Relaxed crystal structures

HgSb (Pbca), relaxed in r2SCAN:
{"group": "Pbca", "cell": {"a": 7.022, "b": 8.076, "c": 8.59}, "sites": [["Hg", "8c", 0.4432, 0.1399, 0.835], ["Sb", "8c", 0.1443, 0.0756, 0.0908]]}

HgAs (Pbca), relaxed in r2SCAN:
{"group": "Pbca", "cell": {"a": 6.837, "b": 7.497, "c": 8.247}, "sites": [["Hg", "8c", 0.4621, 0.1577, 0.8091], ["As", "8c", 0.1339, 0.0631, 0.0811]]}

KHg4Sb3 (R-3m), relaxed in r2SCAN:
{"group": "R-3m", "cell": {"a": 4.779, "c": 39.735}, "sites": [["K", "3b", 0, 0, 0.5], ["Sb", "3a", 0, 0, 0], ["Sb", "6c", 0, 0, 0.2291], ["Hg", "6c", 0, 0, 0.1037], ["Hg", "6c", 0, 0, 0.3017]]}

Hg2SbTe (C2/m), relaxed in r2SCAN:
{"group": "C2/m", "cell": {"a": 16.123, "b": 4.898, "c": 7.819, "beta": 109.22}, "sites": [["Hg", "4i", 0.0725, 0, 0.2836], ["Hg", "4i", 0.3169, 0, 0.187], ["Sb", "4i", 0.4223, 0, 0.5435], ["Te", "4i", 0.1337, 0, 0.9814]]}

Hg5Sb2Te3 (Pmma), no spin, relaxed in r2SCAN:
{"group": "Pmma", "cell": {"a": 23.043, "b": 4.798, "c": 6.352}, "sites": [["Sb", "4i", 0.0435, 0, 0.1533], ["Hg", "4j", 0.0577, 0.5, 0.3618], ["Hg", "4i", 0.1428, 0, 0.9073], ["Te", "4j", 0.1498, 0.5, 0.6524], ["Te", "2e", 0.25, 0, 0.1398], ["Hg", "2f", 0.25, 0.5, 0.3825]]}

Hg (P63/mmc), relaxed in r2SCAN:
{"group": "P6_3/mmc", "cell": {"a": 3.461, "c": 5.411}, "sites": [["Hg", "2c", "1/3", "2/3", 0.25]]}

Hg (P4132), relaxed in r2SCAN:
{"group": "P4_132", "cell": {"a": 8.275}, "sites": [["Hg", "8c", 0.0592, 0.0592, 0.0592], ["Hg", "12d", 0.125, 0.204, 0.454]]}

Hg4Cd (P213), relaxed in r2SCAN:
{"group": "P2_13", "cell": {"a": 8.041}, "sites": [["Cd", "4a", 0.0492, 0.0492, 0.0492], ["Hg", "4a", 0.6824, 0.6824, 0.6824], ["Hg", "12b", 0.1305, 0.2036, 0.4547]]}
